Relaxed structures: amorphous Ga36Si28W20Zn16 oxide

A learned potential made each cell by melting and quenching, and DFT then relaxed it at 0 K.

A cell of the glass, with its volume free (Ga12O65Si10W7Zn6), relaxed in r2SCAN+rVV10:
100
Lattice="11.2814 0 0 0 11.2814 0 0 0 11.2814" pbc="T T T"
W 2.591 1.481 0.346
O 4.935 9.523 0.286
O 2.354 9.093 0.714
Ga 2.025 7.331 0.821
O 4.021 2.265 0.913
O 1.085 2.68 0.874
O 3.604 6.522 1.14
Zn 6.758 5.827 1.163
Ga 10.556 5.76 1.34
O 8.96 6.629 1.281
Zn 5.841 2.722 1.418
O 5.27 4.567 1.549
O 2.116 0.544 1.885
O 0.693 6.88 2.016
O 9.865 1.636 2.056
Si 3.956 5.31 2.128
Si 1.175 3.557 2.241
O 11.08 4.318 2.302
O 2.565 4.412 2.292
O 7.029 1.797 2.527
Si 8.616 6.947 2.84
O 7.208 6.157 3
W 8.669 1.869 3.27
O 8.686 8.388 3.515
O 4.435 5.864 3.604
O 9.916 6.168 3.579
Ga 2.071 0.813 3.693
O 1.232 2.629 3.653
Ga 0.602 6.626 3.856
O 8.907 3.517 4.034
O 3.728 1.444 4.25
O 8.907 0.536 4.442
O 5.915 3.545 4.524
Zn 6.248 5.541 4.597
O 0.513 4.871 4.827
O 2.219 7.139 4.803
O 0.056 8.155 4.834
O 1.119 11.08 4.8
Ga 9.864 4.811 4.949
Si 1.419 3.505 5.114
Ga 3.409 5.771 5.104
Ga 9.511 8.077 5.134
W 5.126 2.108 5.237
O 2.91 4.037 5.158
O 6.215 0.72 5.372
O 7.005 6.754 5.877
O 9.572 6.342 6.04
Zn 7.989 11.207 6.006
W 1.483 8.5 6.2
O 8.456 9.115 6.215
O 1.122 2.428 6.27
Ga 0.506 0.292 6.433
O 2.926 9.542 6.421
O 10.112 3.744 6.474
O 4.654 5.527 6.459
O 7.882 2.287 6.705
O 4.643 2.66 6.844
Si 7.318 8.014 6.777
O 6.012 9.006 6.807
O 10.107 0.886 6.935
O 0.287 9.609 6.942
O 1.771 7.292 7.442
W 9.393 2.491 7.538
Ga 9.242 5.93 7.808
O 4.645 11.182 7.848
O 1.685 0.523 7.89
Si 5.864 10.171 7.919
O 7.243 11.089 7.921
W 4.453 4.524 7.993
O 2.771 3.859 8.144
Ga 2.99 10.554 8.085
Ga 1.52 2.434 8.243
O 8.101 7.477 8.227
O 10.942 5.996 8.446
O 8.621 4.255 8.484
O 5.987 3.915 8.664
O 11.04 2.703 8.845
Zn 2.917 7.265 9.038
O 4.239 5.935 9.073
O 8.504 1.694 9.241
O 5.898 9.24 9.237
Si 8.042 0.133 9.382
O 3.142 9.175 9.407
O 9.16 10.264 9.461
Si 11.259 6.485 9.927
Ga 8.776 8.501 9.863
O 2.183 2.19 10.019
W 7.606 3.756 10.118
O 1.518 6.918 10.322
O 10.289 7.684 10.366
O 6.947 11.141 10.583
Zn 10.927 3.238 10.689
O 7.127 5.381 10.664
O 3.188 11.257 10.719
Si 6.335 9.616 10.756
O 6.47 2.637 10.885
O 11.083 5.212 10.954
Si 3.418 9.674 10.981
O 9.032 3.517 11.165
O 7.451 8.539 11.17

A cell of the glass, with its volume free (Ga14O67Si10W7Zn5), relaxed in r2SCAN+rVV10:
103
Lattice="11.2346 0 0 0 11.2346 0 0 0 11.2346" pbc="T T T"
O 11.033 4.08 0.244
Ga 1.515 4.576 0.231
W 3.367 10.799 0.232
O 2.78 3.19 0.381
O 10.069 6.962 0.452
O 4.62 7.756 0.634
Ga 6.354 0.364 0.672
W 8.3 6.556 0.683
O 11.121 9.784 1.044
Ga 3.636 6.32 1.211
O 5.06 10.437 1.294
O 5.059 5.185 1.354
O 2.742 9.59 1.47
O 9.236 2.567 1.577
O 8.594 8.429 1.63
Zn 0.747 0.281 1.737
Si 10.648 3.352 1.655
O 0.649 2.272 1.897
O 6.742 3.407 1.864
O 3.028 1.07 1.995
W 10.359 8.434 1.962
Ga 4.388 8.871 2.086
O 7.279 0.842 2.168
O 2.005 4.682 2.155
Si 7.889 2.266 2.432
W 2.618 2.718 2.436
O 7.859 6.027 2.374
O 0.364 7.171 2.482
Si 5.547 4.341 2.606
O 10.536 4.417 2.882
O 4.326 3.31 2.959
O 3.348 7.012 2.953
Ga 0.676 5.524 3.205
O 10.138 9.08 3.637
O 0.886 11.06 3.591
O 4.847 9.036 3.828
O 8.075 2.718 3.938
O 7.334 8.276 3.934
O 5.96 5.144 3.986
O 1.992 2.593 4.087
Ga 7.428 6.461 4.177
Si 2.694 7.286 4.407
O 1.974 8.711 4.447
O 6.622 11.106 4.521
O 3.378 11.174 4.722
O 1.598 6.046 4.787
W 6.274 9.485 4.883
O 9.23 6.665 5.019
W 1.826 10.549 5.02
O 10.502 2.662 5.054
Si 8.941 2.808 5.289
Ga 9.569 8.584 5.316
Ga 0.911 2.269 5.588
Zn 4.979 5.589 5.698
O 3.713 7.119 5.693
O 8.507 4.288 5.887
O 6.592 6.632 6.097
O 8.069 9.342 6.073
O 1.112 0.573 6.21
O 8.418 1.592 6.217
Si 9.367 5.601 6.308
O 11.032 9.026 6.338
O 1.881 3.575 6.475
O 5.347 9.454 6.491
O 10.823 5.115 6.62
Ga 1.272 5.614 6.733
O 2.315 9.525 6.885
O 4.335 4.389 7.104
Ga 3.899 8.495 7.085
O 6.511 2.802 7.518
O 8.746 6.452 7.548
Si 0.905 8.824 7.506
Si 7.596 1.659 7.595
O 1.374 7.253 7.611
Si 2.924 3.764 7.706
Si 7.153 6.811 7.654
Ga 7.686 9.8 7.808
O 6.967 0.24 8.094
Ga 5.741 4.154 8.345
O 2.14 5.011 8.405
O 6.917 8.249 8.388
O 6.432 5.77 8.632
O 4.14 7.583 8.634
O 3.242 2.545 8.68
O 8.759 1.918 8.751
O 9.178 10.333 8.82
O 0.629 9.275 8.992
Zn 2.532 6.78 9.258
W 8.632 0.446 9.946
O 5.396 3.735 10.136
Zn 5.441 7.918 10.052
O 3.702 9.871 10.05
Ga 3.956 2.568 10.349
Zn 0.244 10.453 10.307
O 7.463 10.557 10.818
O 10.132 0.585 10.867
O 7.326 1.768 10.85
O 7.139 7.433 10.943
O 1.691 0.287 11.132
O 4.637 1.038 11.054
Ga 6.966 3.534 11.118
O 8.14 4.906 11.113
O 2.382 6.119 11.069

A cell of the glass, with its volume free (Ga12O65Si10W7Zn6), relaxed in r2SCAN+rVV10:
100
Lattice="11.0505 0 0 0 11.0505 0 0 0 11.0505" pbc="T T T"
O 1.109 4.765 0.129
O 3.79 8.417 0.134
Ga 8.432 5.234 0.239
O 9.992 0.6 0.387
W 1.888 6.253 0.491
Ga 7.628 8.018 0.458
O 2.112 1.128 0.607
O 3.714 3.389 0.709
O 9.13 6.942 0.685
Zn 8.225 0.061 0.877
Si 3.528 1.797 0.955
O 6.94 4.459 1.127
O 3.5 5.868 1.09
O 6.029 7.434 1.19
O 5.651 9.99 1.215
Ga 0.491 0.825 1.338
Si 4.839 8.596 1.335
O 10.98 2.627 1.733
Zn 5.393 5.588 1.687
O 8.343 9.339 1.693
O 0.898 7.019 1.797
O 9.645 4.88 1.896
O 7.065 1.222 2.072
Ga 10.192 6.664 2.196
Ga 7.149 3.108 2.345
Ga 5.463 0.263 2.415
O 3.999 1.342 2.438
O 0.571 10.565 2.695
Si 10.141 3.562 2.78
O 4.165 8.467 2.793
O 8.758 2.801 3.216
Si 8.663 8.936 3.22
O 9.919 7.948 3.439
O 4.805 5.563 3.527
O 5.946 3.26 3.691
O 7.374 8.059 3.724
Zn 7.699 0.993 3.98
O 2.71 3.74 4.018
O 10.883 4.252 4.025
Ga 4.339 7.244 4.104
O 8.782 10.321 4.069
O 5.832 0 4.213
O 0.543 1.719 4.293
W 0.885 0.015 4.4
W 4.424 3.817 4.627
O 2.62 10.89 4.765
Ga 1.166 3.582 5.048
O 2.695 7.408 4.957
Ga 4.37 0.431 5.197
Si 7.112 7.71 5.27
O 5.501 7.715 5.514
O 4.321 2.207 5.562
O 7.775 6.268 5.617
O 10.876 10.327 5.661
O 8.316 1.147 5.816
O 4.446 4.857 6.005
Ga 8.945 10.379 5.98
O 1.42 5.112 6.18
O 7.593 8.968 6.237
O 7.448 3.644 6.279
W 2.09 6.727 6.502
O 1.275 2.443 6.558
O 4.366 10.366 6.702
Si 7.695 5.17 6.801
Si 7.888 2.22 6.964
O 0.824 7.816 7.107
Zn 5.701 8.986 7.111
O 9.081 5.172 7.651
O 3.358 6.816 7.732
O 6.677 1.543 7.804
O 6.496 5.584 7.79
O 9.147 10.608 7.831
O 9.137 2.574 7.953
O 2.806 1.002 8.219
Si 3.705 10.723 8.179
W 1.579 2.552 8.34
O 9.205 7.83 8.315
O 0.294 4.021 8.411
Si 9.744 3.989 8.511
O 2.963 9.381 8.69
O 5.61 7.931 8.755
Zn 1.17 8.641 8.836
O 2.872 3.651 8.937
O 5.127 10.867 8.984
Si 6.124 6.398 9.111
W 9.283 9.341 9.104
O 0.489 1.723 9.459
Ga 3.785 7.767 9.463
W 5.965 1.412 9.587
O 5.673 3.203 9.551
O 4.746 5.848 9.825
O 1.932 7.122 9.906
O 10.892 9.408 9.896
O 9.312 4.02 10.124
Ga 4.175 4.12 10.162
O 7.355 6.405 10.152
O 7.855 9.393 10.251
O 7.479 1.17 10.416
Zn 10.203 2.42 10.822
O 4.718 1.239 10.98

A cell of the glass, with its volume free (Ga12O63Si9W7Zn6), relaxed in r2SCAN+rVV10:
97
Lattice="11.4934 0 0 0 11.4934 0 0 0 11.4934" pbc="T T T"
O 3.31 3.625 0.043
Si 9.085 5.321 0.103
O 10.502 1.393 0.162
Ga 0.28 7.203 0.185
O 5.032 5.668 0.401
O 8.092 10.966 0.447
O 2.73 10.254 0.568
O 7.582 5.098 0.829
O 4.148 0.972 0.899
O 10.36 5.924 0.91
O 1.66 1.277 1.048
O 0.395 3.545 1.102
Si 0.146 1.892 1.2
Si 4.172 4.497 1.157
O 8.2 2.432 1.591
O 1.251 7.317 1.687
Zn 9.002 0.798 1.887
O 5.173 3.56 1.933
O 3.041 5.314 1.938
Ga 6.979 3.599 2.034
W 3.191 0.023 2.155
Zn 11.031 4.869 2.408
O 10.956 1.531 2.629
O 4.164 10.104 2.636
Si 2.064 6.379 2.704
O 6.818 9.15 2.675
O 9.394 7.874 2.843
O 9.28 10.784 3.048
O 1.656 11.252 3.147
O 3.913 1.15 3.434
W 8.474 9.22 3.422
O 1.034 5.403 3.488
O 7.106 4.484 3.684
O 2.966 7.246 3.709
O 9.97 4.199 3.83
Ga 5.518 9.79 3.848
Ga 0.447 0.866 4.009
O 5.905 11.385 4.604
Si 4.821 1.059 4.832
W 8.518 4.521 4.809
O 1.068 2.284 4.949
Zn 1.277 4.302 5.047
O 4.904 8.539 4.986
O 5.534 2.492 5.073
Si 3.44 7.902 5.109
O 8.072 9.077 5.164
O 11.433 11.037 5.254
O 11.002 8.155 5.367
O 2.281 9.11 5.399
O 8.617 6.188 5.586
Ga 4.777 3.899 5.859
W 0.567 9.481 5.887
O 3.723 0.748 5.982
O 8.423 3.288 5.991
O 2.97 3.733 5.997
O 0.15 5.539 6.143
Ga 2.389 1.943 6.229
O 3.34 6.883 6.322
Ga 10.101 6.827 6.483
O 5.628 5.185 6.689
Zn 7.483 8.108 6.69
Ga 4.656 6.477 7.535
O 9.187 8.051 7.586
O 0.423 9.485 7.619
O 5.924 7.884 7.741
O 1.564 1.48 7.761
Si 0.345 5.426 7.759
O 0.961 4.026 8.215
O 10.312 5.759 8.191
O 1.268 6.663 8.276
Si 0.737 2.465 8.689
O 10.687 2.125 8.844
Ga 5.503 8.971 9.139
O 3.771 9.451 9.066
O 3.741 6.464 9.18
Zn 9.543 7.208 9.253
Zn 11.034 9.586 9.401
O 9.348 10.491 9.429
O 6.268 5.358 9.459
O 6.476 10.496 9.465
Si 2.235 6.849 9.564
O 3.335 0.375 9.98
O 8.055 1.509 9.957
O 0.929 10.748 9.952
O 1.479 2.578 10.183
W 7.958 11.223 10.214
Ga 9.673 2.37 10.313
W 2.587 10.225 10.278
O 1.962 8.229 10.375
O 10.714 8.075 10.523
O 6.049 7.938 10.624
O 9.542 4.121 10.683
O 1.429 5.847 10.71
O 8.41 6.538 10.678
W 6.479 6.22 10.904
Ga 2.96 1.73 11.175
Ga 1.507 4.12 11.232

A cell of the glass, with its volume free (Ga12O64Si10W7Zn5), relaxed in r2SCAN+rVV10:
98
Lattice="10.8078 0 0 0 10.8078 0 0 0 10.8078" pbc="T T T"
O 1.202 2.147 0.028
O 6.161 2.913 0.031
Ga 8.728 0.349 0.15
O 10.527 4.672 0.134
Si 7.641 3.425 0.262
Si 3.568 6.575 0.294
O 8.424 9.266 0.275
O 8.8 2.297 0.422
O 7.881 6.549 0.523
Zn 10.55 2.727 1.022
O 2.37 5.751 1.048
O 10.203 0.338 1.469
O 3.308 1.716 1.494
O 4.679 6.536 1.499
O 7.717 4.3 1.685
Ga 0.643 5.352 1.731
O 7.9 0.4 1.961
W 8.129 5.919 2.448
O 9.861 6.282 2.402
O 5.275 9.573 2.394
O 0.483 3.661 2.491
O 1.75 9.068 2.591
O 4.237 4.017 2.732
Ga 5.341 7.838 2.684
O 7.151 7.397 2.828
Ga 6.396 0.009 2.933
Ga 3.395 5.689 2.863
W 9.498 0.446 3.14
W 3.901 2.272 3.066
O 0.779 0.986 3.37
O 5.554 1.592 3.368
O 1.622 5.912 3.403
O 3.299 0.254 3.747
O 9.487 2.072 3.827
W 1.736 10.228 3.842
O 4.283 6.961 3.937
Ga 0.647 2.81 4.108
O 7.859 5.278 4.158
O 7.859 10.656 4.236
O 2.598 2.672 4.271
O 10.294 9.97 4.299
Ga 1.328 5.6 5.172
O 0.412 4.027 5.514
O 3.213 5.14 5.504
O 1.586 9.362 5.49
O 5.1 3.21 5.617
O 7.414 1.968 5.732
Si 7.591 0.375 5.768
Si 7.629 5.781 5.752
Ga 4.565 6.937 5.78
O 6.32 6.691 5.903
O 8.957 6.608 6.05
O 4.073 8.78 5.952
O 6.152 10.491 5.992
Ga 10.614 10.192 6.221
O 0.893 0.943 6.295
Si 3.781 3.843 6.305
O 0.941 6.886 6.408
O 3.636 0.474 6.516
Si 6.493 3.023 6.518
O 7.346 4.4 6.59
O 8.913 0.124 6.688
Si 4.731 10.083 6.655
O 2.645 2.833 6.868
Ga 2.208 8.201 6.87
Si 2.311 1.243 7.034
Zn 0.61 4.042 7.48
O 3.596 6.938 7.476
Ga 9.97 7.166 7.457
O 10.739 8.944 7.618
O 4.438 4.548 7.668
O 6.083 2.41 7.955
O 5.135 9.857 8.191
Zn 9.194 1.404 8.411
O 1.922 5.034 8.446
Si 3.372 5.593 8.397
O 10.129 5.618 8.425
O 2.365 9.17 8.44
O 2.075 0.966 8.607
O 8.389 7.724 8.633
O 10.135 3.099 8.654
Zn 5.902 0.795 9.215
Zn 5.3 3.636 9.321
O 7.74 0.594 9.412
O 10.268 0.062 9.519
Si 9.753 4.497 9.508
W 0.787 9.602 9.526
Ga 4.135 9.254 9.65
O 3.597 2.824 9.76
O 8.139 4.376 9.83
O 4.152 5.711 9.835
O 5.896 8.322 10.136
W 7.635 7.954 10.223
O 4.316 0.228 10.27
O 0.177 8.203 10.304
W 2.728 1.426 10.366
O 3.212 8.042 10.635
O 1.85 10.391 10.756

A cell of the glass, with its volume free (Ga14O68Si10W7Zn6), relaxed in r2SCAN+rVV10:
105
Lattice="11.6271 0 0 0 11.6271 0 0 0 11.6271" pbc="T T T"
O 0.394 0.313 0.044
O 1.945 5.871 0.35
Ga 7.396 0.656 0.536
O 9.19 1.058 0.499
O 8.928 4.005 0.538
O 4.836 5.325 0.499
W 5.925 6.787 0.652
O 0.637 8.35 0.848
O 10.903 6.289 0.928
O 3.678 0.862 0.987
W 10.736 0.353 1.172
Ga 3.792 2.684 1.392
Ga 10.155 4.735 1.625
O 10.239 10.287 1.666
Ga 1.497 4.968 1.897
O 5.433 3.126 2.061
O 0.069 3.85 2.119
O 5.162 10.036 2.053
O 6.842 0.45 2.309
O 6.385 7.213 2.289
Ga 11.389 7.499 2.299
Ga 3.772 11.215 2.274
O 2.783 3.788 2.463
O 7.838 9.582 2.517
O 11.214 1.16 2.685
Si 6.532 10.497 2.794
O 1.12 6.424 3.012
Si 9.401 9.709 3.015
O 2.202 10.713 2.969
O 9.304 4.96 3.267
O 10.097 8.278 3.264
Ga 5.842 2.091 3.501
Zn 4.377 4.576 3.468
O 4.087 6.467 3.458
O 4.516 0.672 3.781
Zn 0.283 2.932 3.795
O 7.555 2.494 4.097
Zn 5.86 6.891 4.153
Ga 2.476 7.031 4.154
O 9.459 10.774 4.197
Zn 9.793 0.9 4.367
O 6.223 10.49 4.411
W 8.293 4.12 4.505
O 6.895 5.213 4.466
O 1.71 8.621 4.525
Si 2.082 10.171 4.496
O 10.041 2.711 4.583
O 4.893 3.224 4.695
O 1.624 1.958 4.938
Si 4.902 11.225 5.014
O 3.584 10.318 5.198
O 0.963 11.056 5.312
Zn 3.379 2.484 5.38
O 0.235 4.37 5.494
O 2.38 5.932 5.591
O 5.969 7.751 5.829
Si 0.993 0.889 6.035
O 8.891 4.254 6.202
O 5.234 0.492 6.278
Ga 10.587 3.295 6.379
Si 1.153 5.348 6.396
O 11.225 1.504 6.586
O 4.758 5.598 6.899
O 0.188 6.533 7.093
O 2.085 0.716 7.234
O 3.654 2.784 7.362
W 5.505 7.186 7.461
O 1.789 4.593 7.695
Ga 3.618 4.588 7.877
Ga 5.669 0.845 7.96
O 10.876 4.256 8.077
O 9.306 7.002 8.078
O 3.882 7.707 8.236
Si 2.819 1.699 8.282
O 6.376 2.432 8.35
O 6.1 8.843 8.275
O 6.692 6.329 8.545
W 10.799 6.186 8.589
O 7.014 11.333 8.664
O 4.042 0.841 8.987
O 1.838 2.359 9.348
Ga 0.611 3.682 9.384
O 3.871 5.142 9.599
Ga 8.11 6.819 9.609
W 6.667 9.927 9.73
Si 6.892 2.742 9.829
O 8.484 2.891 9.83
O 11.165 7.594 9.836
O 9.409 5.385 9.934
O 0.559 5.524 9.891
Ga 3.882 8.556 9.851
O 7.975 8.659 9.953
O 4.799 10.146 10.069
O 6.192 4.107 10.345
O 2.198 8.088 10.371
O 10.978 3.256 10.657
Si 9.49 3.856 10.659
Si 4.652 4.379 10.749
Zn 4.391 0.972 10.853
O 6.384 1.583 10.917
O 3.871 3.048 11.209
W 0.896 7.132 11.157
O 5.012 7.967 11.306
O 7.415 6.496 11.406
O 7.096 10.652 11.373
